Relaxed structures: R-3c ZnCO3(10-14) on P42/mnm TiO2(100)

2 cells of ZnCO3(10-14) on 5 of TiO2(100), with [1-210] along [010]; the film is strained by +1.4% and −1.3% in the plane and +0.3% along its normal. The learned potential PET-MAD placed the film on the substrate, for up to three pairs of terminations. DFT then relaxed up to 6 Å on each side of the interface, with the rest of the substrate held and the rest of the film rigid, and the same atoms of each slab alone.

The interface (28 C, 164 O, 40 Ti and 28 Zn atoms), relaxed in r2SCAN+rVV10:
260
Lattice="0 4.5875 0 -14.787 0 0 0 0 50.4" pbc="T T F"
O -11.831 1.715 6.7
O -8.874 1.715 6.7
O -5.917 1.715 6.7
O -2.959 1.715 6.7
O -0.002 1.715 6.7
Ti -13.312 2.211 7.675
Ti -10.354 2.211 7.675
Ti -7.397 2.211 7.675
Ti -4.44 2.211 7.675
Ti -1.482 2.211 7.675
O -14.784 3.413 8.457
O -11.827 3.413 8.457
O -8.87 3.413 8.457
O -5.912 3.413 8.457
O -2.955 3.413 8.457
O -13.307 1.005 9.044
O -10.35 1.005 9.044
O -7.393 1.005 9.044
O -4.435 1.005 9.044
O -1.478 1.005 9.044
Ti -11.839 4.555 9.917
Ti -8.882 4.555 9.917
Ti -5.924 4.555 9.917
Ti -2.967 4.555 9.917
Ti -0.01 4.555 9.917
O -13.309 3.74 10.812
O -10.352 3.74 10.812
O -7.394 3.74 10.812
O -4.437 3.74 10.812
O -1.479 3.74 10.812
O -11.829 1.45 11.326
O -8.872 1.45 11.326
O -5.914 1.45 11.326
O -2.957 1.45 11.326
O 0 1.45 11.326
Ti -13.308 2.294 12.231
Ti -10.351 2.294 12.231
Ti -7.394 2.294 12.231
Ti -4.436 2.294 12.231
Ti -1.479 2.294 12.231
O -11.83 3.192 13.129
O -8.872 3.192 13.129
O -5.915 3.192 13.129
O -2.957 3.192 13.129
O 0 3.192 13.129
O -13.308 0.898 13.626
O -10.351 0.898 13.626
O -7.394 0.898 13.626
O -4.436 0.898 13.626
O -1.479 0.898 13.626
Ti -11.83 0 14.524
Ti -8.872 0 14.524
Ti -5.915 0 14.524
Ti -2.957 0 14.524
Ti 0 0 14.524
O -13.308 3.689 15.422
O -10.351 3.689 15.422
O -7.394 3.689 15.422
O -4.436 3.689 15.422
O -1.479 3.689 15.422
O -11.83 1.396 15.92
O -8.872 1.396 15.92
O -5.915 1.396 15.92
O -2.957 1.396 15.92
O 0 1.396 15.92
Ti -13.308 2.294 16.818
Ti -10.351 2.294 16.818
Ti -7.394 2.294 16.818
Ti -4.436 2.294 16.818
Ti -1.479 2.294 16.818
O -11.83 3.192 17.716
O -8.872 3.192 17.716
O -5.915 3.192 17.716
O -2.957 3.192 17.716
O 0 3.192 17.716
O -13.308 0.898 18.214
O -10.351 0.898 18.214
O -7.394 0.898 18.214
O -4.436 0.898 18.214
O -1.479 0.898 18.214
Ti -11.83 0 19.112
Ti -8.872 0 19.112
Ti -5.915 0 19.112
Ti -2.957 0 19.112
Ti 0 0 19.112
O -13.292 3.701 19.985
O -10.35 3.727 20.031
O -7.4 3.728 20.032
O -4.451 3.712 19.986
O -1.476 3.693 19.965
O -14.763 1.377 20.531
O -5.956 1.447 20.515
O -2.962 1.396 20.486
O -11.808 1.436 20.555
O -8.882 1.437 20.586
Ti -1.481 2.249 21.292
Ti -13.247 2.293 21.428
Ti -4.506 2.271 21.406
Ti -10.321 2.284 21.506
Ti -7.408 2.304 21.501
O 0.001 3.315 22.144
O -2.978 3.268 22.153
O -11.863 3.3 22.347
O -8.86 3.276 22.363
O -5.886 3.251 22.367
O -4.439 1.003 22.773
O -1.507 1.163 22.834
O -10.384 1.03 22.944
O -7.358 0.985 22.892
O -13.278 1.099 22.912
Ti -2.926 4.515 23.456
Ti -0.065 4.546 23.474
Ti -5.896 0.002 23.794
Ti -11.929 4.521 23.814
Ti -8.916 4.584 23.806
O -1.483 3.836 24.354
O -10.382 3.724 24.577
O -13.535 3.867 24.589
O -7.337 3.858 24.711
O -4.179 4.027 24.728
O -5.734 1.443 25.156
O -8.926 1.475 25.284
O -11.819 0.76 25.779
O -0.634 1.811 25.91
C -5.763 1.707 26.385
C -9.252 1.134 26.459
Zn -14.529 3.558 26.502
C -12.662 1.311 26.589
C -1.554 1.254 26.565
Zn -10.858 3.509 26.592
Zn -3.432 3.602 26.561
O -12.653 2.583 26.698
Zn -7.201 3.842 26.708
O -1.575 4.558 26.715
O -5.402 2.868 26.801
O -9.071 4.506 26.857
O -2.539 1.902 27.135
O -13.463 0.612 27.299
O -6.222 0.874 27.261
O -9.792 1.95 27.292
O -0.072 2.971 28.542
O -3.774 4.292 28.504
O -7.47 3.014 28.57
O -11.156 4.262 28.554
O -0.873 0.315 29.32
Zn -13.822 1.32 29.292
Zn -10.107 1.333 29.301
Zn -2.726 1.336 29.274
Zn -6.391 1.374 29.31
O -11.971 2.335 29.32
O -4.54 2.367 29.324
C -11.975 3.621 29.306
C -4.566 3.646 29.291
C -0.889 3.617 29.292
C -8.277 3.655 29.345
O -8.241 0.347 29.386
O -1.742 2.994 30.027
O -5.393 4.289 30.033
O -9.112 3.007 30.07
O -12.804 4.258 30.053
O -10.419 0.704 31.276
O -3.025 0.704 31.276
O -14.157 1.987 31.252
O -6.763 1.987 31.252
C -11.247 1.348 32.031
C -3.854 1.348 32.031
C -7.557 1.356 32.037
C -0.164 1.356 32.037
O -11.282 2.629 32.006
O -3.889 2.629 32.006
Zn -13.099 3.644 32.034
Zn -9.401 3.647 32.035
Zn -5.706 3.644 32.034
Zn -2.007 3.647 32.035
O -7.524 0.075 32.064
O -0.13 0.075 32.064
O -12.043 0.715 32.815
O -4.649 0.715 32.815
O -8.38 2.003 32.795
O -0.987 2.003 32.795
O -13.419 2.998 34.009
O -6.026 2.998 34.009
O -9.764 4.281 33.986
O -2.37 4.281 33.986
O -14.282 0.335 34.74
O -6.889 0.335 34.74
Zn -12.401 1.353 34.768
Zn -8.706 1.351 34.767
Zn -5.008 1.353 34.768
Zn -1.312 1.351 34.767
O -10.524 2.369 34.797
O -3.131 2.369 34.797
C -14.248 3.642 34.765
C -10.557 3.65 34.771
C -6.854 3.642 34.765
C -3.164 3.65 34.771
O -7.65 3.008 35.548
O -0.256 3.008 35.548
O -11.38 4.297 35.528
O -3.987 4.297 35.528
O -9.026 0.704 36.743
O -1.633 0.704 36.743
O -12.764 1.987 36.719
O -5.371 1.987 36.719
O -13.524 0.075 37.53
O -6.131 0.075 37.53
C -9.854 1.348 37.498
C -2.461 1.348 37.498
C -13.558 1.356 37.504
C -6.164 1.356 37.504
O -9.889 2.629 37.473
O -2.496 2.629 37.473
Zn -11.706 3.644 37.5
Zn -8.008 3.647 37.502
Zn -4.313 3.644 37.5
Zn -0.615 3.647 37.502
O -10.65 0.715 38.281
O -3.257 0.715 38.281
O -14.381 2.003 38.262
O -6.987 2.003 38.262
O -12.01 3.011 39.477
O -4.616 3.011 39.477
O -8.308 4.283 39.475
O -0.914 4.283 39.475
O -9.148 2.373 40.248
O -1.754 2.373 40.248
C -12.844 3.643 40.219
C -5.45 3.643 40.219
C -9.146 3.653 40.216
C -1.752 3.653 40.216
O -12.838 0.335 40.262
O -5.444 0.335 40.262
Zn -14.705 1.33 40.258
Zn -7.312 1.33 40.258
Zn -11.008 1.377 40.264
Zn -3.614 1.377 40.264
O -13.692 2.992 40.932
O -6.299 2.992 40.932
O -9.985 4.306 40.937
O -2.591 4.306 40.937
O -7.611 0.693 42.275
O -0.218 0.693 42.275
O -11.312 2.02 42.273
O -3.918 2.02 42.273
Zn -14.026 3.603 42.862
Zn -6.632 3.603 42.862
Zn -10.331 3.695 42.863
Zn -2.937 3.695 42.863
C -8.504 1.293 43.029
C -1.11 1.293 43.029
C -12.202 1.418 43.03
C -4.809 1.418 43.03
O -12.181 0.124 43.08
O -4.788 0.124 43.08
O -8.485 2.589 43.074
O -1.091 2.589 43.074
O -9.356 0.637 43.685
O -1.963 0.637 43.685
O -13.053 2.077 43.687
O -5.659 2.077 43.687

The strained slab of R-3c ZnCO3(10-14) alone (28 C, 84 O and 28 Zn atoms), relaxed in r2SCAN+rVV10:
140
Lattice="0 4.5875 0 -14.787 0 0 0 0 32" pbc="T T F"
O -11.767 0.637 7.089
O -4.377 0.637 7.088
O -8.071 2.07 7.087
O -0.682 2.07 7.09
O -8.951 0.121 7.705
O -1.556 0.117 7.705
C -12.622 1.29 7.745
C -5.23 1.293 7.741
C -8.924 1.418 7.744
C -1.533 1.414 7.747
O -12.648 2.586 7.702
O -5.256 2.589 7.699
Zn -14.51 3.604 7.922
Zn -7.118 3.606 7.921
Zn -10.812 3.689 7.923
Zn -3.421 3.69 7.923
O -13.508 0.688 8.507
O -6.114 0.69 8.504
O -9.81 2.018 8.508
O -2.417 2.02 8.507
O -7.44 2.994 9.839
O -0.046 2.991 9.84
O -11.128 4.305 9.841
O -3.736 4.306 9.841
O -8.276 0.339 10.528
O -0.883 0.338 10.531
Zn -13.808 1.328 10.506
Zn -6.414 1.331 10.504
Zn -10.11 1.379 10.511
Zn -2.716 1.38 10.511
O -11.978 2.371 10.517
O -4.585 2.373 10.517
C -8.279 3.645 10.561
C -0.884 3.645 10.562
C -11.97 3.652 10.559
C -4.578 3.653 10.559
O -9.116 3.013 11.302
O -1.721 3.013 11.302
O -12.803 4.285 11.302
O -5.411 4.288 11.302
O -10.426 0.709 12.51
O -3.033 0.709 12.51
O -14.164 1.993 12.486
O -6.771 1.993 12.486
O -11.289 2.634 13.24
O -3.896 2.634 13.24
O -7.531 0.081 13.297
O -0.138 0.081 13.297
C -11.255 1.353 13.265
C -7.564 1.361 13.271
C -3.861 1.353 13.265
C -0.171 1.361 13.271
Zn -13.107 3.65 13.267
Zn -5.713 3.65 13.267
Zn -9.408 3.653 13.268
Zn -2.015 3.653 13.268
O -12.05 0.72 14.048
O -4.657 0.72 14.048
O -8.387 2.009 14.029
O -0.994 2.009 14.029
O -13.427 3.003 15.243
O -6.033 3.003 15.243
O -9.771 4.286 15.22
O -2.378 4.286 15.22
O -14.29 0.341 15.973
O -6.896 0.341 15.973
Zn -12.409 1.359 16.002
Zn -8.713 1.356 16.001
Zn -5.015 1.359 16.002
Zn -1.32 1.356 16.001
O -10.531 2.374 16.031
O -3.138 2.374 16.031
C -14.255 3.647 15.999
C -6.861 3.647 15.999
C -10.565 3.655 16.004
C -3.171 3.655 16.004
O -7.657 3.014 16.782
O -0.264 3.014 16.782
O -11.388 4.302 16.762
O -3.994 4.302 16.762
O -9.033 0.709 17.977
O -1.64 0.709 17.977
O -12.771 1.993 17.953
O -5.378 1.993 17.953
C -13.565 1.361 18.738
C -9.862 1.353 18.732
C -6.171 1.361 18.738
C -2.468 1.353 18.732
O -9.897 2.634 18.707
O -2.503 2.634 18.707
Zn -11.714 3.65 18.734
Zn -4.32 3.65 18.734
Zn -8.015 3.653 18.735
Zn -0.622 3.653 18.735
O -13.532 0.081 18.764
O -6.138 0.081 18.764
O -10.658 0.72 19.515
O -3.264 0.72 19.515
O -14.388 2.009 19.495
O -6.995 2.009 19.495
O -12.017 3.016 20.711
O -4.623 3.016 20.711
O -8.315 4.288 20.709
O -0.922 4.288 20.709
C -9.153 3.659 21.45
C -1.76 3.659 21.45
O -12.845 0.341 21.495
O -5.451 0.341 21.495
Zn -14.713 1.336 21.492
Zn -7.319 1.336 21.492
Zn -11.015 1.383 21.497
Zn -3.621 1.383 21.497
O -9.155 2.378 21.482
O -1.761 2.378 21.482
C -12.851 3.648 21.453
C -5.458 3.648 21.453
O -13.7 2.998 22.166
O -6.306 2.998 22.166
O -9.992 4.312 22.171
O -2.599 4.312 22.171
O -7.619 0.698 23.509
O -0.225 0.698 23.509
O -11.319 2.025 23.507
O -3.925 2.025 23.507
Zn -14.033 3.608 24.096
Zn -6.64 3.608 24.096
Zn -10.338 3.7 24.097
Zn -2.944 3.7 24.097
O -12.189 0.13 24.313
O -4.795 0.13 24.313
C -8.511 1.299 24.263
C -1.118 1.299 24.263
C -12.21 1.424 24.264
C -4.816 1.424 24.264
O -8.492 2.595 24.308
O -1.098 2.595 24.308
O -9.364 0.643 24.919
O -1.97 0.643 24.919
O -13.06 2.082 24.92
O -5.667 2.082 24.92
